Relaxed crystal structures

YbNi2B2C (I4/mmm), relaxed in r2SCAN:
{"group": "I4/mmm", "cell": {"a": 3.496, "c": 10.352}, "sites": [["Yb", "2a", 0, 0, 0], ["Ni", "4d", 0, 0.5, 0.25], ["B", "4e", 0, 0, 0.357], ["C", "2b", 0, 0, 0.5]]}

Lu3Ni2B2C3 (I4/mmm), relaxed in r2SCAN:
{"group": "I4/mmm", "cell": {"a": 3.47, "c": 20.082}, "sites": [["Ni", "4d", 0, 0.5, 0.25], ["Lu", "2a", 0, 0, 0], ["C", "2b", 0, 0, 0.5], ["C", "4e", 0, 0, 0.1205], ["B", "4e", 0, 0, 0.1942], ["Lu", "4e", 0, 0, 0.3806]]}

Lu4Ni2B3C4 (I4/mmm), relaxed in r2SCAN:
{"group": "I4/mmm", "cell": {"a": 3.468, "c": 26.124}, "sites": [["Ni", "4d", 0, 0.5, 0.25], ["B", "2a", 0, 0, 0], ["C", "4e", 0, 0, 0.0564], ["Lu", "4e", 0, 0, 0.437], ["Lu", "4e", 0, 0, 0.1528], ["C", "4e", 0, 0, 0.3521], ["B", "4e", 0, 0, 0.2945]]}

Lu7Ni2B4C7 (I4/mmm), relaxed in r2SCAN:
{"group": "I4/mmm", "cell": {"a": 3.479, "c": 41.956}, "sites": [["Ni", "4d", 0, 0.5, 0.25], ["Lu", "2a", 0, 0, 0], ["C", "2b", 0, 0, 0.5], ["C", "4e", 0, 0, 0.0601], ["Lu", "4e", 0, 0, 0.4458], ["B", "4e", 0, 0, 0.095], ["C", "4e", 0, 0, 0.13], ["Lu", "4e", 0, 0, 0.3664], ["Lu", "4e", 0, 0, 0.1896], ["C", "4e", 0, 0, 0.3134], ["B", "4e", 0, 0, 0.2776]]}

Y7Ni2B4C7 (I4/mmm), relaxed in r2SCAN:
{"group": "I4/mmm", "cell": {"a": 3.604, "c": 42.361}, "sites": [["Ni", "4d", 0, 0.5, 0.25], ["Y", "2a", 0, 0, 0], ["C", "2b", 0, 0, 0.5], ["C", "4e", 0, 0, 0.0617], ["Y", "4e", 0, 0, 0.4447], ["B", "4e", 0, 0, 0.0963], ["C", "4e", 0, 0, 0.131], ["Y", "4e", 0, 0, 0.3652], ["Y", "4e", 0, 0, 0.1918], ["C", "4e", 0, 0, 0.3107], ["B", "4e", 0, 0, 0.2752]]}

La7Ni2B4C7 (I4/mmm), relaxed in r2SCAN:
{"group": "I4/mmm", "cell": {"a": 3.894, "c": 43.262}, "sites": [["Ni", "4d", 0, 0.5, 0.25], ["La", "2a", 0, 0, 0], ["C", "2b", 0, 0, 0.5], ["C", "4e", 0, 0, 0.0645], ["La", "4e", 0, 0, 0.4425], ["B", "4e", 0, 0, 0.0986], ["C", "4e", 0, 0, 0.1326], ["La", "4e", 0, 0, 0.3643], ["La", "4e", 0, 0, 0.1957], ["C", "4e", 0, 0, 0.3071], ["B", "4e", 0, 0, 0.2725]]}

Gd7Ni2B4C7 (I4/mmm), relaxed in r2SCAN:
{"group": "I4/mmm", "cell": {"a": 3.662, "c": 42.205}, "sites": [["Ni", "4d", 0, 0.5, 0.25], ["Gd", "2a", 0, 0, 0], ["C", "2b", 0, 0, 0.5], ["C", "4e", 0, 0, 0.0621], ["Gd", "4e", 0, 0, 0.444], ["B", "4e", 0, 0, 0.0969], ["C", "4e", 0, 0, 0.1317], ["Gd", "4e", 0, 0, 0.3652], ["Gd", "4e", 0, 0, 0.1925], ["C", "4e", 0, 0, 0.31], ["B", "4e", 0, 0, 0.2744]]}

Y4NiB2C3 (P4/nmm), no spin, relaxed in r2SCAN:
{"group": "P4/nmm", "origin": 2, "cell": {"a": 3.611, "c": 23.318}, "sites": [["Ni", "2a", 0.75, 0.25, 0], ["B", "2c", 0.25, 0.25, 0.0454], ["C", "2c", 0.25, 0.25, 0.1098], ["Y", "2c", 0.25, 0.25, 0.8935], ["Y", "2c", 0.25, 0.25, 0.2089], ["C", "2c", 0.25, 0.25, 0.7846], ["B", "2c", 0.25, 0.25, 0.7211], ["C", "2c", 0.25, 0.25, 0.6565], ["Y", "2c", 0.25, 0.25, 0.3465], ["Y", "2c", 0.25, 0.25, 0.5535]]}
